Relaxed surfaces of Pb2Li5Cl13 (P-1)

Miller indices refer to the conventional cell with roughly a = 6.2 Å, b = 6.2 Å, c = 11.4 Å, alpha = 100.5°, beta = 90.0°, gamma = 99.6°. A slab's termination, or an adsorbate's site, needn't be the most stable one. Unless it was free, the lattice is the bulk crystal's, which may come from another functional.

A (01-2) slab (39 Cl, 15 Li and 6 Pb atoms), relaxed in r2SCAN+rVV10:
60
Lattice="6.3397 0 0 1.9071 15.5162 0 0 0 29.34" pbc="T T F"
Cl 5.042 8.416 7.155
Li 7.035 9.44 7.935
Cl 2.639 10.902 7.933
Cl 7.208 13.85 8.692
Cl 1.893 7.568 8.81
Cl 3.444 1.482 9.342
Pb 3.908 9.089 9.314
Cl 5.949 10.571 9.703
Li 1.806 11.96 10.02
Li 5.43 2.782 10.092
Cl 0.719 4.376 10.066
Li 2.599 5.762 10.426
Cl 4.818 7.091 10.533
Cl 4.03 13.638 10.486
Pb 6.131 14.994 10.621
Cl 6.304 0.877 11.166
Cl 2.832 10.121 11.323
Cl 3.984 4.007 11.797
Li 6.193 5.147 12.122
Cl 7.29 13.152 12.115
Cl 1.845 6.666 12.623
Li 2.925 14.663 12.617
Cl 3.194 0.305 12.892
Cl 6.252 9.549 13.286
Cl 1.006 3.367 13.657
Cl 4.215 12.636 14.028
Pb 3.027 4.83 14.106
Cl 5.119 6.221 14.161
Li 6.351 14.067 14.29
Cl 0 0 14.67
Li 0.954 7.758 14.67
Li 1.896 1.449 15.05
Cl 3.128 9.295 15.179
Pb 5.219 10.686 15.234
Cl 4.032 2.88 15.312
Cl 7.241 12.149 15.683
Cl 1.995 5.967 16.054
Cl 5.053 15.211 16.448
Li 5.322 0.853 16.723
Cl 6.402 8.85 16.717
Cl 0.957 2.364 17.225
Li 2.054 10.369 17.218
Cl 4.262 11.509 17.543
Cl 5.415 5.395 18.017
Cl 1.943 14.639 18.174
Pb 2.116 0.523 18.719
Cl 3.429 8.426 18.807
Cl 4.217 1.878 18.854
Li 5.647 9.754 18.914
Li 2.817 12.734 19.248
Li 6.441 3.556 19.32
Cl 7.528 11.14 19.274
Cl 2.298 4.945 19.637
Pb 4.339 6.427 20.026
Cl 4.803 14.034 19.998
Cl 6.354 7.949 20.53
Cl 1.039 1.666 20.648
Cl 5.608 4.615 21.407
Li 1.212 6.076 21.405
Cl 3.204 7.1 22.185

A (120) slab (52 Cl, 20 Li and 8 Pb atoms), relaxed in r2SCAN+rVV10 with the first 40 atoms held:
80
Lattice="11.4997 0 0 0.897 14.9163 0 0 0 27.5029" pbc="T T F"
Li 0.925 3.515 12.226
Cl 2.255 1.348 12.325
Pb 2.284 7.009 12.337
Cl 5.504 11.538 12.297
Cl 10.023 13.886 12.299
Cl 5.889 0.063 12.416
Li 4.551 2.369 12.43
Cl 10.301 2.369 12.43
Li 9.13 4.502 12.388
Cl 3.214 4.674 12.444
Cl 8.019 6.845 12.364
Cl 0.997 9.205 12.355
Li 11.472 0.235 12.472
Cl 6.848 3.389 12.535
Cl 9.003 10.448 12.505
Pb 7.716 12.644 12.523
Cl 1.981 12.808 12.496
Li 8.178 1.222 12.634
Cl 11.477 5.768 12.561
Cl 4.496 8.115 12.563
Cl 4.507 2.383 14.94
Cl 9.026 4.731 14.942
Li 0.824 9.276 14.869
Cl 11.499 0.051 14.998
Cl 2.155 7.109 14.968
Li 9.03 10.264 15.031
Cl 7.919 12.607 15.007
Pb 2.183 12.771 14.98
Cl 8.006 1.293 15.148
Cl 0.983 3.653 15.139
Cl 5.788 5.825 15.059
Li 11.372 5.997 15.115
Li 4.451 8.13 15.073
Cl 10.201 8.13 15.073
Cl 3.114 10.435 15.087
Pb 6.719 3.489 15.166
Cl 6.747 9.151 15.178
Cl 11.376 11.529 15.204
Cl 4.395 13.877 15.206
Li 8.078 6.984 15.277
Cl 2.252 1.21 7.183
Cl 5.925 5.943 9.005
Cl 10.032 8.017 9.191
Cl 3.307 10.579 9.479
Cl 11.364 11.291 9.526
Pb 2.404 1.311 9.604
Cl 6.992 9.218 9.683
Cl 1.023 3.378 9.779
Li 2.213 12.617 9.772
Cl 4.26 13.942 9.839
Cl 9.157 4.628 9.897
Pb 7.976 6.822 9.903
Cl 2.171 7.099 9.864
Li 1.367 9.5 9.923
Cl 8.04 12.605 9.931
Cl 0.912 14.755 9.917
Cl 4.608 2.456 9.976
Li 9.212 10.35 9.995
Li 10.422 13.344 10.003
Li 4.98 9.805 10.766
Li 4.023 0.694 16.737
Li 11.29 0.149 17.508
Cl 4.394 8.042 17.527
Li 10.977 12.071 17.5
Li 7.636 0.998 17.58
Cl 6.831 3.399 17.639
Pb 1.026 3.676 17.6
Cl 11.345 5.87 17.606
Cl 8.987 10.66 17.586
Cl 1.86 12.81 17.572
Cl 7.98 7.121 17.724
Cl 5.639 11.473 17.664
Li 7.687 12.798 17.731
Cl 2.011 1.28 17.82
Pb 6.599 9.187 17.899
Cl 10.036 14.124 17.977
Cl 6.592 14.836 18.024
Cl 10.47 2.481 18.311
Cl 3.078 4.556 18.498
Cl 6.751 9.288 20.319

A (010) slab (26 Cl, 10 Li and 4 Pb atoms), relaxed in r2SCAN+rVV10 with the first 18 atoms held:
40
Lattice="6.3397 0 0 0.1822 11.4982 0 0 0 29.2247" pbc="T T F"
Cl 4.633 9.172 11.833
Li 4.554 3.25 12.166
Li 3.719 11.469 12.43
Cl 3.446 5.557 12.451
Cl 2.352 2.337 12.801
Cl 1.582 10.392 13.43
Pb 1.354 4.66 13.522
Cl 0.29 6.889 13.778
Cl 5.67 3.405 14.421
Cl 4.605 11.429 14.803
Cl 3.645 7.945 15.447
Pb 2.581 10.174 15.702
Cl 2.352 4.441 15.795
Cl 1.401 0.999 16.424
Li 0.215 3.364 16.794
Cl 0.488 9.277 16.774
Li 5.538 0.086 17.059
Cl 5.641 5.661 17.392
Cl 2.306 9.115 7.283
Cl 5.463 10.335 8.624
Cl 4.56 6.798 9.277
Pb 3.478 9.053 9.396
Cl 2.378 11.476 10.212
Cl 1.451 8.205 10.686
Li 0.227 10.401 10.773
Li 1.029 2.026 10.852
Cl 0.219 4.472 11.14
Cl 5.361 1.137 11.447
Li 5.688 6.957 11.426
Cl 4.731 2.198 17.778
Li 4.586 7.876 17.798
Cl 3.715 10.361 18.085
Li 2.724 1.31 18.373
Li 3.708 4.433 18.452
Cl 2.484 6.628 18.539
Cl 1.557 3.357 19.013
Pb 0.457 5.78 19.829
Cl 5.715 8.036 19.948
Cl 4.812 4.499 20.6
Cl 1.629 5.718 21.941

A (1-10) slab (39 Cl, 15 Li and 6 Pb atoms), relaxed in r2SCAN+rVV10 with the first 27 atoms held:
60
Lattice="8.3617 0 0 -1.6481 11.381 0 0 0 29.727" pbc="T T F"
Li -0.915 10.304 11.826
Cl 0.034 4.463 11.974
Cl 2.471 7.417 12.328
Li 3.42 1.577 12.477
Cl 5.107 9.938 12.725
Cl 0.919 1.321 12.989
Li 2.678 9.761 13.377
Cl 3.269 3.861 13.585
Cl 5.72 6.491 13.829
Cl -0.116 9.297 14.078
Pb 0.727 3.624 14.242
Cl 4.153 0.5 14.533
Li 3.329 6.19 14.533
Pb 5.93 8.757 14.824
Cl 6.773 3.084 14.989
Cl 0.938 5.889 15.237
Cl 3.388 8.519 15.481
Li 3.98 2.62 15.69
Cl 5.739 11.06 16.078
Cl 1.551 2.443 16.341
Li 3.237 10.804 16.59
Cl 4.187 4.963 16.738
Cl 6.623 7.917 17.093
Li 7.573 2.077 17.241
Cl 0.898 10.438 17.489
Cl 5.072 1.82 17.753
Li 6.831 10.261 18.141
Cl 4.617 2.151 7.344
Cl 0.892 9.367 7.947
Cl 7.562 3.415 8.837
Li -1.289 9.478 8.862
Cl 1.577 5.991 9.039
Cl 4.194 8.77 9.335
Pb 5.082 3.076 9.508
Cl 8.354 0.024 9.889
Li -0.698 5.636 9.912
Pb 1.872 8.276 10.004
Cl 5.097 5.469 10.054
Cl 2.716 2.67 10.296
Cl -0.734 7.977 10.671
Li 0.076 2.153 10.792
Cl 1.617 10.554 11.296
Cl 5.819 1.872 11.542
Cl 1.401 6.999 18.506
Cl 7.429 4.295 18.603
Cl 4.047 9.753 18.778
Pb 4.845 4.136 19.013
Cl 8.211 0.945 19.23
Li -0.933 6.792 19.157
Cl 2.463 3.725 19.648
Pb 1.752 9.223 19.618
Cl 5.11 6.399 20.006
Cl -0.843 9.083 20.281
Li 7.831 2.737 20.662
Cl 3.287 0.131 20.86
Li 0.942 0.125 21.145
Cl 5.466 2.987 21.235
Li 2.959 2.409 21.547
Cl 2.381 8.197 21.74
Cl 0.835 2.108 22.401

A (-212) slab (65 Cl, 25 Li and 10 Pb atoms), relaxed in r2SCAN+rVV10 with the first 60 atoms held:
100
Lattice="13.0432 0 0 -0.2185 13.4507 0 0 0 29.8306" pbc="T T F"
Cl 10.02 2.142 12.188
Cl 8.891 7.132 12.21
Li 11.348 7.791 12.179
Cl 0 0 12.331
Cl 1.931 3.176 12.284
Cl 6.888 4.26 12.342
Pb 9.356 4.54 12.334
Li 6.412 6.725 12.331
Cl 0.95 8.161 12.254
Pb 3.468 8.911 12.328
Cl 5.936 9.19 12.32
Cl 7.947 12.456 12.255
Li 10.504 12.763 12.26
Li 2.32 0.688 12.403
Cl 4.877 0.994 12.407
Cl 11.875 5.29 12.408
Cl 10.894 10.275 12.378
Li 1.477 5.66 12.483
Cl 3.933 6.319 12.452
Cl 2.805 11.308 12.474
Li 12.954 0.002 14.764
Cl 2.555 0.372 14.838
Cl 9.553 4.668 14.839
Li 12.11 4.974 14.844
Cl 11.407 7.805 14.772
Cl 10.279 12.794 14.794
Pb 5.074 1.122 14.912
Cl 7.542 1.402 14.904
Cl 1.387 5.662 14.915
Cl 3.318 8.838 14.868
Cl 8.276 9.922 14.927
Pb 10.743 10.202 14.918
Li 7.799 12.387 14.915
Cl 12.5 2.487 14.963
Li 3.708 6.35 14.987
Cl 6.265 6.656 14.991
Cl 0.219 10.952 14.992
Cl 5.32 11.981 15.036
Cl 4.411 3.52 15.058
Li 2.864 11.322 15.067
Li 1.298 5.664 17.348
Cl 13.013 0.016 17.356
Cl 11.884 5.006 17.378
Cl 3.942 6.034 17.422
Cl 10.94 10.33 17.423
Li 0.454 10.636 17.428
Cl 4.923 1.049 17.452
Cl 9.881 2.134 17.511
Pb 12.349 2.414 17.503
Li 9.405 4.599 17.5
Pb 6.461 6.784 17.496
Cl 8.929 7.064 17.488
Cl 0.844 8.149 17.547
Cl 2.774 11.324 17.5
Cl 1.825 3.163 17.577
Cl 6.926 4.192 17.621
Cl 5.798 9.182 17.643
Li 5.095 12.012 17.571
Cl 7.652 12.318 17.576
Li 4.47 3.533 17.651
Cl 2.069 3.154 7.261
Cl 8.046 12.234 7.282
Cl 7.627 1.428 9.601
Cl 12.548 2.542 9.599
Pb 2.044 3.18 9.692
Pb 7.762 12.282 9.697
Li 9.982 2.092 9.807
Cl 4.55 3.437 9.821
Cl 9.466 4.653 9.803
Li 9.426 7.759 9.837
Cl 11.634 8.008 9.8
Cl 3.232 8.844 9.823
Cl 8.18 9.775 9.843
Cl 5.268 12.134 9.754
Cl 10.39 13.054 9.827
Cl 2.436 0.574 9.874
Li 5.229 1.116 9.926
Cl 1.463 5.638 9.932
Li 0.896 8.022 9.881
Li 13.012 0.304 10.07
Li 2.805 11.02 19.76
Li 1.879 3.302 19.95
Cl 1.311 5.686 19.898
Li 10.589 10.208 19.904
Cl 7.637 1.549 19.988
Cl 12.586 2.48 20.008
Cl 4.183 3.317 20.031
Li 6.392 3.565 19.994
Cl 6.351 6.672 20.028
Cl 11.268 7.887 20.01
Li 5.836 9.232 20.024
Cl 0.339 10.75 19.957
Cl 5.209 11.721 20.004
Pb 0.73 8.144 20.139
Pb 7.837 12.493 20.133
Cl 10.331 12.641 20.077
Cl 3.269 8.782 20.232
Cl 8.191 9.897 20.229
Cl 7.553 12.541 22.549
Cl 0.705 8.17 22.57
